Relaxed structures from a DFT study of the aqueous cleavage of the Si-O bond of Si(CH3)2(OH)-OSiH3 (a cluster model of a low-k organosilicate) by F⁻; 3 further explicit waters

They can include metastable forms and fragments. Learned potentials proposed many of the starting structures.

The reactants' complex (2 C, 1 F, 16 H, 5 O and 2 Si atoms, charge -1, singlet), relaxed in B3LYP-D4 in a continuum of water:
26
pbc="F F F"
C 2.351 -1.315 0.832
Si 0.663 -0.576 1.023
C 0.124 -0.4 2.788
O -0.382 -1.518 0.158
O 0.642 0.958 0.365
Si 1.23 1.839 -0.896
F -2.693 -0.557 -0.258
O -2.201 0.193 -2.698
O 0.113 -1.417 -2.624
O -2.227 1.798 0.819
H 2.378 -2.329 1.264
H 2.636 -1.389 -0.23
H 3.106 -0.702 1.35
H -0.891 0.025 2.852
H 0.81 0.263 3.341
H 0.117 -1.382 3.288
H -1.325 -1.173 0.026
H 2.367 1.138 -1.54
H 1.687 3.151 -0.378
H 0.157 2.062 -1.895
H -1.9 1.112 -2.628
H -2.426 -0.072 -1.761
H -0.662 -0.834 -2.79
H 0.054 -1.568 -1.657
H -1.256 1.771 0.827
H -2.471 0.921 0.422

The products' complex (2 C, 1 F, 16 H, 5 O and 2 Si atoms, charge -1, singlet), relaxed in B3LYP-D4 in a continuum of water:
26
pbc="F F F"
C -2.499 -2.158 -1.145
Si -1.377 -0.701 -0.977
C -2.206 0.953 -1.011
O -0.423 -0.894 0.336
O 1.139 1.021 0.911
Si 0.618 2.336 1.69
F -0.377 -0.721 -2.293
O 1.905 1.164 -1.658
O 3.245 -0.447 1.506
O 1.79 -2.632 0.473
H -1.924 -3.098 -1.153
H -3.205 -2.194 -0.299
H -3.083 -2.099 -2.077
H -1.462 1.765 -0.973
H -2.805 1.076 -1.927
H -2.876 1.062 -0.143
H 0.189 -0.104 0.601
H 0.574 3.544 0.809
H 1.492 2.693 2.85
H -0.763 2.161 2.235
H 1.635 1.142 -0.698
H 1.288 0.554 -2.09
H 3.328 -0.491 2.47
H 2.461 0.159 1.338
H 2.39 -1.951 0.852
H 0.946 -2.142 0.375

A reactant or product on its own (2 C, 10 H, 2 O and 2 Si atoms, singlet), relaxed in B3LYP-D4 in a continuum of water:
16
pbc="F F F"
C 1.816 -0.367 -0.385
Si -0.008 -0.113 -0.574
C -0.929 -1.588 -1.212
O -0.174 1.186 -1.602
O -0.674 0.28 0.891
Si -0.57 1.307 2.169
H 2.277 -0.633 -1.35
H 2.02 -1.183 0.328
H 2.305 0.546 -0.009
H -0.834 -2.437 -0.515
H -0.529 -1.9 -2.19
H -2.001 -1.363 -1.333
H -1.065 1.419 -1.903
H 0.836 1.416 2.635
H -1.414 0.773 3.263
H -1.056 2.657 1.786
